Relaxed crystal structures

LuPtSn (F-43m), relaxed in r2SCAN+rVV10:
{"group": "F-43m", "cell": {"a": 6.497}, "sites": [["Lu", "4b", 0.5, 0.5, 0.5], ["Pt", "4c", 0.25, 0.25, 0.25], ["Sn", "4a", 0, 0, 0]]}

AcPtSn (Pnma), relaxed in r2SCAN+rVV10:
{"group": "Pnma", "cell": {"a": 7.828, "b": 4.759, "c": 8.206}, "sites": [["Ac", "4c", 0.0173, 0.25, 0.693], ["Pt", "4c", 0.2957, 0.25, 0.4076], ["Sn", "4c", 0.1718, 0.25, 0.0821]]}

AcPtSn (I41md), relaxed in r2SCAN+rVV10:
{"group": "I4_1md", "cell": {"a": 4.533, "c": 16.083}, "sites": [["Ac", "4a", 0, 0, 0], ["Pt", "4a", 0, 0, 0.4188], ["Sn", "4a", 0, 0, 0.5839]]}

AcPtSn (P21/c), relaxed in r2SCAN+rVV10:
{"group": "P2_1/c", "cell": {"a": 6.757, "b": 6.937, "c": 8.364, "beta": 123.85}, "sites": [["Ac", "4e", 0.2906, 0.6412, 0.0735], ["Pt", "4e", 0.1554, 0.0829, 0.1933], ["Sn", "4e", 0.2441, 0.3779, 0.421]]}

AcPtSn (P63/mmc), relaxed in r2SCAN+rVV10:
{"group": "P6_3/mmc", "cell": {"a": 4.621, "c": 8.891}, "sites": [["Ac", "2a", 0, 0, 0], ["Pt", "2c", "1/3", "2/3", 0.25], ["Sn", "2d", "1/3", "2/3", 0.75]]}
